Relaxed structures from a DFT study of CH3Cl adsorbed on W(110)

They can include metastable forms and reference structures, such as a clean host or a free molecule. Learned potentials proposed many of the starting structures, and made any amorphous part.

A slab (CClH3W64), relaxed in rev-vdW-DF2 with the first 32 atoms held:
69
Lattice="10.9878 0 0 -3.6626 10.3594 0 0 0 25" pbc="T T F"
W 0 0 6
W 2.747 0 6
W 5.494 0 6
W 8.241 0 6
W -0.916 2.59 6
W 1.831 2.59 6
W 4.578 2.59 6
W 7.325 2.59 6
W -1.831 5.18 6
W 0.916 5.18 6
W 3.663 5.18 6
W 6.41 5.18 6
W -2.747 7.769 6
W 0 7.769 6
W 2.747 7.769 6
W 5.494 7.769 6
W 0.916 1.295 8.243
W 3.663 1.295 8.243
W 6.41 1.295 8.243
W 9.156 1.295 8.243
W 0 3.885 8.243
W 2.747 3.885 8.243
W 5.494 3.885 8.243
W 8.241 3.885 8.243
W -0.916 6.475 8.243
W 1.831 6.475 8.243
W 4.578 6.475 8.243
W 7.325 6.475 8.243
W -1.831 9.064 8.243
W 0.916 9.064 8.243
W 3.663 9.064 8.243
W 6.41 9.064 8.243
W 0.006 0 10.49
W 2.749 -0.001 10.488
W -0.916 2.593 10.486
W 1.831 2.59 10.492
W 4.579 2.588 10.488
W 7.323 2.592 10.482
W -1.831 5.181 10.488
W 0.915 5.18 10.492
W 3.662 5.178 10.486
W 6.413 5.177 10.479
W -0.002 7.771 10.488
W 2.739 7.77 10.486
W 5.493 7.776 10.493
W 8.235 7.776 10.492
W 1.839 10.353 10.494
W 4.579 10.356 10.494
W 9.168 1.333 12.626
W 4.567 6.439 12.618
W 0.924 1.302 12.657
W 3.665 1.293 12.658
W 6.415 1.313 12.655
W 0.002 3.89 12.664
W 2.744 3.881 12.663
W 5.5 3.877 12.658
W 8.237 3.895 12.659
W -0.918 6.476 12.658
W 1.823 6.468 12.657
W 7.316 6.463 12.656
W 6.434 9.043 12.696
W -1.835 9.063 12.66
W 0.92 9.064 12.66
W 3.646 9.082 12.7
Cl 5.005 9.266 14.92
H 5.309 6.932 15.446
C 5.004 7.784 16.067
H 3.978 7.699 16.436
H 5.731 8.018 16.851

A slab (CClH3W64), relaxed in rev-vdW-DF2 with the first 32 atoms held:
69
Lattice="10.9878 0 0 -3.6626 10.3594 0 0 0 25" pbc="T T F"
W 0 0 6
W 2.747 0 6
W 5.494 0 6
W 8.241 0 6
W -0.916 2.59 6
W 1.831 2.59 6
W 4.578 2.59 6
W 7.325 2.59 6
W -1.831 5.18 6
W 0.916 5.18 6
W 3.663 5.18 6
W 6.41 5.18 6
W -2.747 7.769 6
W 0 7.769 6
W 2.747 7.769 6
W 5.494 7.769 6
W 0.916 1.295 8.243
W 3.663 1.295 8.243
W 6.41 1.295 8.243
W 9.156 1.295 8.243
W 0 3.885 8.243
W 2.747 3.885 8.243
W 5.494 3.885 8.243
W 8.241 3.885 8.243
W -0.916 6.475 8.243
W 1.831 6.475 8.243
W 4.578 6.475 8.243
W 7.325 6.475 8.243
W -1.831 9.064 8.243
W 0.916 9.064 8.243
W 3.663 9.064 8.243
W 6.41 9.064 8.243
W 2.748 0.001 10.486
W 5.497 0 10.486
W 8.242 0 10.486
W 1.831 2.592 10.487
W 4.578 2.589 10.491
W 7.325 2.59 10.491
W 10.071 2.589 10.485
W -1.831 5.178 10.489
W 0.916 5.181 10.486
W 3.663 5.18 10.491
W 6.41 5.181 10.49
W -2.747 7.769 10.49
W -0.011 7.776 10.494
W 2.747 7.768 10.485
W 5.492 7.769 10.489
W -3.653 10.351 10.494
W 0.92 1.311 12.639
W 3.671 1.307 12.65
W -0.916 6.455 12.644
W 7.313 6.458 12.648
W 0.93 9.074 12.638
W 6.392 9.057 12.645
W 6.413 1.295 12.66
W 9.161 1.293 12.657
W -0.001 3.884 12.658
W 2.746 3.888 12.66
W 5.493 3.883 12.666
W 8.239 3.878 12.659
W 1.828 6.478 12.658
W 4.572 6.471 12.659
W -1.83 9.066 12.743
W 3.662 9.063 12.658
Cl -1.979 8.853 15.298
H 2.267 0.737 15.873
H 0.039 9.994 15.872
C -1.004 10.121 16.182
H -1.151 9.93 17.25

A slab (CClH3W64), relaxed in rev-vdW-DF2 with the first 32 atoms held:
69
Lattice="10.9878 0 0 -3.6626 10.3594 0 0 0 25" pbc="T T F"
W 0 0 6
W 2.747 0 6
W 5.494 0 6
W 8.241 0 6
W -0.916 2.59 6
W 1.831 2.59 6
W 4.578 2.59 6
W 7.325 2.59 6
W -1.831 5.18 6
W 0.916 5.18 6
W 3.663 5.18 6
W 6.41 5.18 6
W -2.747 7.769 6
W 0 7.769 6
W 2.747 7.769 6
W 5.494 7.769 6
W 0.916 1.295 8.243
W 3.663 1.295 8.243
W 6.41 1.295 8.243
W 9.156 1.295 8.243
W 0 3.885 8.243
W 2.747 3.885 8.243
W 5.494 3.885 8.243
W 8.241 3.885 8.243
W -0.916 6.475 8.243
W 1.831 6.475 8.243
W 4.578 6.475 8.243
W 7.325 6.475 8.243
W -1.831 9.064 8.243
W 0.916 9.064 8.243
W 3.663 9.064 8.243
W 6.41 9.064 8.243
W 0.001 0.001 10.49
W 5.494 0.001 10.486
W 8.241 0 10.491
W 1.831 2.59 10.49
W 4.567 2.596 10.493
W 7.325 2.589 10.485
W 10.07 2.59 10.489
W -1.83 5.18 10.486
W 0.926 5.171 10.494
W 3.663 5.181 10.486
W 6.412 5.18 10.486
W -2.747 7.77 10.491
W -0.001 7.769 10.485
W 2.746 7.772 10.487
W 5.493 7.769 10.491
W -0.915 10.358 10.489
W 0.904 1.278 12.648
W 3.662 1.276 12.645
W -0.017 3.878 12.645
W 5.508 3.894 12.638
W 1.835 6.491 12.639
W 4.587 6.487 12.65
W 6.406 1.298 12.658
W 9.151 1.292 12.659
W 2.748 3.887 12.743
W 8.24 3.884 12.658
W -0.911 6.473 12.657
W 7.329 6.475 12.661
W -1.833 9.058 12.659
W 0.915 9.063 12.658
W 3.662 9.068 12.661
W 6.408 9.063 12.666
Cl 2.601 3.675 15.3
H 4.635 4.786 15.877
H 3.218 5.911 15.866
C 3.592 4.931 16.181
H 3.439 4.747 17.249

A slab (CClH3W64), relaxed in rev-vdW-DF2 with the first 32 atoms held:
69
Lattice="10.9878 0 0 -3.6626 10.3594 0 0 0 25" pbc="T T F"
W 0 0 6
W 2.747 0 6
W 5.494 0 6
W 8.241 0 6
W -0.916 2.59 6
W 1.831 2.59 6
W 4.578 2.59 6
W 7.325 2.59 6
W -1.831 5.18 6
W 0.916 5.18 6
W 3.663 5.18 6
W 6.41 5.18 6
W -2.747 7.769 6
W 0 7.769 6
W 2.747 7.769 6
W 5.494 7.769 6
W 0.916 1.295 8.243
W 3.663 1.295 8.243
W 6.41 1.295 8.243
W 9.156 1.295 8.243
W 0 3.885 8.243
W 2.747 3.885 8.243
W 5.494 3.885 8.243
W 8.241 3.885 8.243
W -0.916 6.475 8.243
W 1.831 6.475 8.243
W 4.578 6.475 8.243
W 7.325 6.475 8.243
W -1.831 9.064 8.243
W 0.916 9.064 8.243
W 3.663 9.064 8.243
W 6.41 9.064 8.243
W 2.746 0.002 10.487
W 5.493 -0.001 10.491
W 8.241 0 10.491
W 10.987 -0.001 10.485
W -0.915 2.588 10.489
W 1.831 2.591 10.486
W 4.579 2.59 10.491
W 7.326 2.591 10.49
W -1.831 5.18 10.49
W 0.905 5.186 10.494
W 3.662 5.179 10.485
W 6.408 5.18 10.489
W -2.737 7.761 10.494
W 0.001 7.771 10.486
W 2.75 7.77 10.486
W 5.495 7.77 10.486
W 0 3.865 12.644
W 8.229 3.868 12.648
W 1.846 6.484 12.638
W 7.308 6.467 12.645
W -1.827 9.081 12.639
W 0.925 9.077 12.65
W 0.915 1.294 12.658
W 3.662 1.299 12.66
W 6.409 1.293 12.666
W 9.155 1.288 12.659
W 2.744 3.888 12.658
W 5.488 3.881 12.659
W -0.914 6.476 12.743
W 4.578 6.473 12.658
W 3.667 9.065 12.66
W 6.414 9.062 12.657
Cl -1.06 6.262 15.299
H 0.978 7.362 15.879
H -0.433 8.495 15.866
C -0.064 7.513 16.183
H -0.22 7.33 17.25

A slab (CClH3W64), relaxed in rev-vdW-DF2 with the first 32 atoms held:
69
Lattice="10.9878 0 0 -3.6626 10.3594 0 0 0 25" pbc="T T F"
W 0 0 6
W 2.747 0 6
W 5.494 0 6
W 8.241 0 6
W -0.916 2.59 6
W 1.831 2.59 6
W 4.578 2.59 6
W 7.325 2.59 6
W -1.831 5.18 6
W 0.916 5.18 6
W 3.663 5.18 6
W 6.41 5.18 6
W -2.747 7.769 6
W 0 7.769 6
W 2.747 7.769 6
W 5.494 7.769 6
W 0.916 1.295 8.243
W 3.663 1.295 8.243
W 6.41 1.295 8.243
W 9.156 1.295 8.243
W 0 3.885 8.243
W 2.747 3.885 8.243
W 5.494 3.885 8.243
W 8.241 3.885 8.243
W -0.916 6.475 8.243
W 1.831 6.475 8.243
W 4.578 6.475 8.243
W 7.325 6.475 8.243
W -1.831 9.064 8.243
W 0.916 9.064 8.243
W 3.663 9.064 8.243
W 6.41 9.064 8.243
W 2.745 0.002 10.482
W 5.493 0.003 10.486
W 8.241 0 10.492
W -0.916 2.588 10.486
W 1.835 2.587 10.48
W 4.578 2.591 10.488
W 7.325 2.59 10.492
W 0.914 5.187 10.493
W 3.657 5.186 10.492
W 6.407 5.181 10.488
W 9.148 5.18 10.486
W -2.739 7.763 10.494
W 0.001 7.766 10.494
W 2.752 7.77 10.49
W 5.496 7.769 10.488
W -3.662 10.358 10.488
W -0.011 3.85 12.618
W 0.928 9.103 12.626
W 0.922 1.287 12.658
W 3.659 1.306 12.659
W 6.412 1.3 12.664
W 9.153 1.291 12.663
W 2.737 3.873 12.656
W 5.492 3.886 12.659
W 8.232 3.878 12.657
W -0.933 6.492 12.7
W 1.856 6.453 12.696
W 4.574 6.473 12.66
W 7.33 6.474 12.66
W -1.826 9.083 12.655
W 3.671 9.071 12.657
W 6.412 9.062 12.658
Cl 0.428 6.684 14.919
H 0.732 4.353 15.46
C 0.434 5.211 16.076
H -0.588 5.132 16.457
H 1.17 5.448 16.851
